Relaxed surfaces of LiLuMo3O8 (P63mc)

Miller indices refer to the conventional cell with roughly a = 5.8 Å, c = 10.4 Å. A slab's termination, or an adsorbate's site, needn't be the most stable one. Unless it was free, the lattice is the bulk crystal's, which may come from another functional.

A (0001) slab (4 Li, 4 Lu, 12 Mo and 32 O atoms), relaxed in r2SCAN with the first 26 atoms held:
52
Lattice="5.7612 0 0 -2.8806 4.9894 0 0 0 35.508" pbc="T T F"
Li 2.881 1.663 12.854
O 0 0 13.451
O -1.356 2.543 13.745
O 1.356 2.543 13.745
O 0 4.893 13.745
Mo 0 1.463 14.873
Mo -1.613 4.258 14.873
Mo 1.613 4.258 14.873
O 0 3.326 15.928
O 1.41 0.814 16.066
O 4.351 0.814 16.066
O 2.881 3.361 16.066
Lu 2.881 1.663 17.419
Li 0 3.326 18.089
O 0 0 18.686
O 2.881 0.097 18.98
O 1.524 2.446 18.98
O 4.237 2.446 18.98
Mo 1.267 0.732 20.107
Mo 4.494 0.732 20.107
Mo 2.881 3.526 20.107
O 2.881 1.663 21.162
O 0 1.629 21.301
O -1.47 4.175 21.301
O 1.47 4.175 21.301
Lu 0 3.326 22.653
Li 0.002 3.347 7.952
O 2.877 4.914 8.212
O 2.881 0.067 8.667
O 1.484 2.456 8.733
O 4.279 2.457 8.734
Mo 1.292 0.735 9.64
Mo 4.469 0.735 9.639
Mo 2.883 3.457 9.603
O 2.88 1.662 10.72
O -1.494 4.181 10.847
O 1.495 4.182 10.844
O -0.001 1.587 10.87
Lu 0 3.322 12.159
Li 2.88 1.663 23.257
O 0 0 23.905
O -1.378 2.53 24.213
O 1.378 2.53 24.213
O 0 4.917 24.213
Mo 0 1.468 25.317
Mo -1.61 4.255 25.317
Mo 1.609 4.255 25.317
O 0 3.326 26.31
O 1.367 0.789 26.651
O 4.394 0.789 26.651
O 2.881 3.411 26.651
Lu 2.88 1.663 27.613

A (0001) slab (4 Li, 4 Lu, 12 Mo and 32 O atoms), relaxed in r2SCAN with the first 26 atoms held:
52
Lattice="5.7612 0 0 -2.8806 4.9894 0 0 0 35.508" pbc="T T F"
Li 2.881 1.663 12.854
O 0 0 13.451
O -1.356 2.543 13.745
O 1.356 2.543 13.745
O 0 4.893 13.745
Mo 0 1.463 14.873
Mo -1.613 4.258 14.873
Mo 1.613 4.258 14.873
O 0 3.326 15.928
O 1.41 0.814 16.066
O 4.351 0.814 16.066
O 2.881 3.361 16.066
Lu 2.881 1.663 17.419
Li 0 3.326 18.089
O 0 0 18.686
O 2.881 0.097 18.98
O 1.524 2.446 18.98
O 4.237 2.446 18.98
Mo 1.267 0.732 20.107
Mo 4.494 0.732 20.107
Mo 2.881 3.526 20.107
O 2.881 1.663 21.162
O 0 1.629 21.301
O -1.47 4.175 21.301
O 1.47 4.175 21.301
Lu 0 3.326 22.653
Li 0.031 3.344 7.922
O 2.681 4.873 8.258
O 4.247 2.451 8.615
O 2.8 0.049 8.704
O 1.443 2.4 8.704
Mo 4.38 0.79 9.627
Mo 2.876 3.394 9.624
Mo 1.206 0.695 9.667
O 2.806 1.619 10.758
O 1.45 4.162 10.771
O -0.08 1.581 10.882
O -1.551 4.129 10.881
Lu 0.007 3.33 12.162
Li 2.881 1.663 23.264
O 0 0 23.903
O -1.378 2.531 24.21
O 1.377 2.531 24.21
O 0 4.917 24.21
Mo 0 1.468 25.316
Mo -1.61 4.256 25.316
Mo 1.609 4.256 25.316
O 0 3.326 26.308
O 1.367 0.79 26.649
O 4.393 0.79 26.649
O 2.88 3.41 26.649
Lu 2.88 1.663 27.614

A (10-10) slab (6 Li, 6 Lu, 18 Mo and 48 O atoms), relaxed in r2SCAN:
78
Lattice="5.7612 0 0 0 10.469 0 0 0 30.2081" pbc="T T F"
O 0 6.022 7.52
O 2.881 6.134 7.757
O 1.425 2.966 8.304
O 4.336 2.966 8.304
Mo 1.201 7.132 8.552
Mo 4.561 7.132 8.552
Lu 2.881 4.393 9
O 0 8.675 9.028
Mo 0 2.358 9.149
O 2.881 8.283 9.27
Li 2.881 10.389 9.503
O 1.534 5.995 10.084
O 4.227 5.995 10.084
O 1.369 0.918 10.189
O 4.392 0.918 10.189
O 2.881 3.218 10.944
Lu 0 9.827 10.887
O 0 3.112 10.976
Li 0 5.184 11.016
Mo 2.881 7.2 11.152
O 1.453 8.401 11.749
O 4.308 8.401 11.749
Mo 1.625 2.009 11.867
Mo 4.137 2.009 11.867
O 0 0.894 12.513
O 2.881 0.602 12.617
O 2.881 5.819 12.642
O 0 6.117 12.712
Mo 1.612 7.253 13.341
Mo 4.149 7.253 13.341
O 1.468 3.221 13.423
O 4.293 3.221 13.423
Mo 2.881 2.042 14.074
O 2.881 8.472 14.205
Li 0 0.019 14.257
Lu 0 4.565 14.291
O 0 8.317 14.26
O 1.357 6.143 15.053
O 4.404 6.143 15.053
O 1.523 0.909 15.155
O 4.238 0.909 15.155
O 2.881 3.083 15.948
Lu 2.881 9.8 15.918
O 0 3.238 16.003
Li 2.881 5.254 15.951
Mo 0 7.276 16.135
O 1.412 8.456 16.785
O 4.349 8.456 16.785
Mo 1.268 2.019 16.868
Mo 4.493 2.019 16.868
O 2.881 0.882 17.496
O 0 0.585 17.567
O 0 5.836 17.591
O 2.881 6.128 17.695
Mo 1.256 7.243 18.341
Mo 4.505 7.243 18.341
O 1.427 3.167 18.46
O 4.334 3.167 18.46
Mo 0 1.966 19.056
O 2.881 8.346 19.232
Li 2.881 10.419 19.192
Lu 2.881 4.593 19.321
O 0 8.452 19.264
O 1.511 6.152 20.019
O 4.25 6.152 20.019
O 1.347 0.761 20.124
O 4.414 0.761 20.124
Li 0 5.155 20.705
O 0 3.048 20.938
Mo 2.881 7.592 21.059
O 2.881 3.441 21.18
Lu 0 9.628 21.208
Mo 1.68 1.898 21.656
Mo 4.081 1.898 21.656
O 1.455 8.2 21.905
O 4.306 8.2 21.905
O 0 0.9 22.451
O 2.881 0.788 22.689

A (10-11) slab (6 Li, 6 Lu, 18 Mo and 48 O atoms), relaxed in r2SCAN with the first 28 atoms held:
78
Lattice="5.7612 0 0 2.8806 11.5971 0 0 0 28.4542" pbc="T T F"
Li 5.761 6.578 11.826
Mo 5.761 2.873 12.124
O 4.291 9.842 12.442
O 7.231 9.842 12.442
Mo 2.881 8.486 12.514
O 5.761 0.96 12.833
O 2.881 1.184 13.048
Lu 2.881 5.257 13.039
O 4.237 7.003 13.004
O 7.285 7.003 13.004
O 1.41 3.671 13.223
O 4.351 3.671 13.223
Lu 5.761 10.698 13.79
Mo 1.267 1.929 14.106
Mo 4.494 1.929 14.106
O 2.881 8.637 14.65
O 5.761 8.747 14.74
Mo 4.494 7.283 15.037
Mo 7.029 7.283 15.037
O 5.761 5.685 15.086
O 2.881 5.993 15.125
O 1.524 0.173 15.168
O 4.237 0.173 15.168
O 2.881 2.48 15.4
O 5.761 2.62 15.429
Li 2.881 10.588 15.58
Li 2.881 4.431 16.33
Mo 2.881 0.726 16.628
Mo 2.881 4.882 7.728
O 1.466 0.278 7.798
O 4.296 0.278 7.798
O 2.881 3.033 8.318
Mo 5.761 10.945 8.308
O 4.349 5.843 8.427
O 7.174 5.843 8.427
O 5.761 3.378 8.536
O 4.471 9.229 8.588
O 7.051 9.229 8.588
Lu 5.761 7.488 8.697
Lu 5.761 1.253 9.057
Mo 1.593 4.056 9.621
Mo 4.169 4.056 9.621
O 5.761 10.892 10.247
O 2.881 10.974 10.26
O 2.881 7.876 10.542
Mo 4.121 9.474 10.517
Mo 7.401 9.474 10.517
O 1.345 2.328 10.609
O 4.416 2.328 10.609
O 5.761 8.133 10.677
O 5.761 4.665 10.874
O 2.881 4.876 10.902
Li 2.881 1.225 11.12
Mo 5.761 6.343 17.004
O 4.33 7.654 16.952
O 7.192 7.654 16.952
O 5.761 10.468 17.301
O 1.356 4.804 17.491
O 4.405 4.804 17.491
Lu 5.761 2.964 17.606
O 2.881 10.654 17.564
O 1.489 1.492 17.673
O 4.272 1.492 17.673
Lu 2.881 8.644 18.361
Mo 4.501 11.304 18.764
Mo 7.022 11.304 18.764
O 5.761 6.443 19.18
Mo 1.69 5.122 19.366
Mo 4.071 5.122 19.366
O 2.881 6.708 19.526
O 4.384 9.586 19.502
O 7.138 9.586 19.502
O 5.761 3.803 19.669
O 5.761 0.442 19.789
Li 5.761 8.371 19.764
O 2.881 3.706 19.939
O 2.881 0.479 20.012
Li 5.761 2.075 20.566

A (10-12) slab (8 Li, 8 Lu, 24 Mo and 64 O atoms), relaxed in r2SCAN with the first 38 atoms held:
104
Lattice="5.7612 0 0 0 14.4629 0 0 0 29.7567" pbc="T T F"
Mo 1.613 6.093 12.382
Mo 4.148 6.093 12.382
O 0 7.499 12.435
O 2.881 7.575 12.556
Li 0 2.979 12.723
O 1.41 14.245 13.145
O 4.351 14.245 13.145
Mo 1.267 12.314 13.441
Mo 4.494 12.314 13.441
Lu 2.881 1.347 13.464
Li 0 9.063 13.927
O 1.524 10.315 13.904
O 4.237 10.315 13.904
O 1.524 3.017 13.974
O 4.237 3.017 13.974
Mo 2.881 4.578 13.971
O 1.47 5.89 14.324
O 4.291 5.89 14.324
O 2.881 12.435 14.843
O 0 12.559 14.914
O 0 1.116 15.542
O 2.881 8.348 15.542
Mo 2.881 10.387 15.464
O 2.881 1.396 15.675
O 0 8.494 15.815
Lu 0 6.283 15.872
Mo 1.267 2.65 15.993
Mo 4.494 2.65 15.993
O 2.881 4.057 16.047
O 0 4.133 16.167
Li 2.881 14 16.334
O 1.47 10.802 16.757
O 4.291 10.802 16.757
Mo 1.613 8.872 17.053
Mo 4.148 8.872 17.053
Lu 0 12.367 17.076
O 1.356 6.873 17.516
O 4.405 6.873 17.516
O 2.881 4.722 7.827
O 2.881 0.905 8.225
O 0 8.104 8.303
O 2.881 8.436 8.27
Mo 2.881 3.002 8.45
O 0 10.891 8.392
O 0 0.767 8.574
Lu 0 13.101 8.813
Li 2.881 6.445 8.911
Mo 1.392 9.534 8.904
Mo 4.369 9.534 8.904
O 2.881 10.948 8.975
O 1.393 3.223 9.613
O 4.368 3.223 9.613
Mo 1.617 1.238 9.801
Mo 4.144 1.238 9.801
Lu 0 4.876 9.876
O 1.37 13.636 10.239
O 4.391 13.636 10.239
O 1.373 6.494 10.322
O 4.388 6.494 10.322
Mo 0 8.052 10.342
Li 2.881 12.403 10.363
O 1.379 9.473 10.779
O 4.382 9.473 10.779
O 0 1.336 11.207
O 2.881 1.44 11.29
O 2.881 4.563 11.924
O 0 11.787 11.93
Mo 0 13.811 11.88
O 0 4.831 11.981
O 2.881 11.936 12.22
Lu 2.881 9.716 12.33
Mo 0 1.12 17.57
Li 2.881 5.619 17.588
O 1.348 14.045 17.558
O 4.413 14.045 17.558
O 1.419 2.435 17.916
O 4.342 2.435 17.916
O 0 8.995 18.44
O 2.881 9.101 18.53
O 0 4.903 19.042
Mo 0 6.949 19.112
O 2.881 12.083 19.088
O 0 12.392 19.225
O 2.881 5.011 19.403
Lu 2.881 2.794 19.547
Mo 1.609 13.654 19.632
Mo 4.152 13.654 19.632
O 0 0.585 19.669
O 2.881 0.664 19.863
Li 0 10.592 20.065
O 1.406 7.271 20.422
O 4.355 7.271 20.422
Mo 1.2 5.228 20.61
Mo 4.561 5.228 20.61
Lu 2.881 8.827 20.622
O 1.404 3.395 20.95
O 4.357 3.395 20.95
Li 0 2.108 20.986
Mo 2.881 11.851 21.006
O 1.592 10.48 21.092
O 4.169 10.48 21.092
O 1.479 13.219 21.434
O 4.283 13.219 21.434
O 0 5.506 22.063
